Relaxed point defects in ScO6Ti8 (P2/m)

Each is one defect in a periodic cell, named by the atoms that it adds and removes. Nearby atoms may have rearranged, and its site needn't be the most stable one. Unless it was free, the lattice is the bulk crystal's, which may come from another functional.

One interstitial He atom (HeO36Sc6Ti48), relaxed in r2SCAN with the lattice free:
91
Lattice="-10.1875 0 0.0688 5.0938 -8.9109 -0.0344 -6.8728 0 12.2461" pbc="T T T"
Sc -5.094 -5.944 0.034
Sc 0 -5.944 0
Sc 0.023 -2.976 0.002
He -2.547 -1.488 0.017
Sc -10.165 0 0.071
O -5.944 -7.434 1.32
O -0.858 -7.426 1.287
O -5.952 -4.462 1.321
O -0.85 -4.454 1.286
O -5.952 -1.489 1.323
O -0.802 -1.488 1.319
O 1.543 -5.944 1.44
O 1.529 -8.904 1.452
O -3.551 -5.944 1.475
O -8.634 -2.978 1.511
O -3.564 -2.984 1.487
O -8.634 0 1.511
Ti -6.886 -5.947 2.549
Ti -1.793 -5.941 2.515
Ti -1.787 -2.974 2.522
Ti -1.787 -0.003 2.521
Ti -4.288 -7.428 2.649
Ti 0.803 -7.427 2.613
Ti -4.291 -4.46 2.648
Ti 0.806 -4.46 2.614
Ti -6.883 -2.975 2.556
Ti -4.288 -1.489 2.647
Ti -6.883 -0.002 2.556
Ti -9.372 -1.489 2.69
Ti -7.691 -7.428 4.831
Ti -2.597 -7.428 4.797
Ti -5.16 -5.944 4.848
Ti -0.066 -5.943 4.814
Ti -7.691 -4.459 4.831
Ti -2.597 -4.459 4.797
Ti -7.688 -1.488 4.837
Ti -2.597 -1.488 4.798
Ti -5.158 -0.002 4.85
Ti -10.252 -2.974 4.884
Ti -5.158 -2.974 4.85
Ti -10.252 -0.003 4.884
O -5.983 -7.429 6.14
O -0.89 -7.428 6.106
O -3.436 -5.944 6.123
O -5.983 -4.46 6.14
O -0.89 -4.458 6.106
O -3.436 -2.974 6.122
O -5.983 -1.488 6.14
O -3.436 -0.002 6.122
O -8.53 -5.944 6.157
O -8.53 -2.974 6.159
O -11.077 -1.488 6.175
O -8.53 -0.002 6.158
Ti -4.276 -7.428 7.45
Ti -6.806 -5.944 7.432
Ti -1.713 -5.943 7.398
Ti -4.276 -4.459 7.449
Ti -6.808 -2.974 7.431
Ti -4.279 -1.488 7.444
Ti -6.808 -0.002 7.431
Ti -9.37 -7.428 7.483
Ti -9.369 -4.459 7.484
Ti -11.902 -2.974 7.466
Ti -9.37 -1.488 7.483
Ti -11.902 -0.003 7.466
Ti -7.679 -7.428 9.632
Ti -2.582 -7.427 9.598
Ti -7.676 -4.46 9.633
Ti -7.678 -1.489 9.634
Ti -5.081 -5.947 9.731
Ti -12.772 -4.46 9.666
Ti -5.084 -2.975 9.724
Ti -12.782 -1.489 9.66
Ti -10.174 -5.941 9.766
Ti -10.179 -2.974 9.759
Ti -15.271 -0.002 9.793
Ti -10.179 -0.003 9.759
O -3.308 -8.904 10.76
O -8.415 -5.944 10.806
O -3.322 -5.944 10.772
O -13.52 -2.978 10.838
O -8.402 -2.984 10.794
O -13.52 0 10.838
O -11.108 -7.426 10.993
O -6.023 -7.434 10.961
O -11.117 -4.454 10.995
O -6.015 -4.462 10.959
O -11.164 -1.488 10.962
O -6.015 -1.489 10.957
Sc -11.99 -2.976 12.279
Sc -11.989 0 12.278
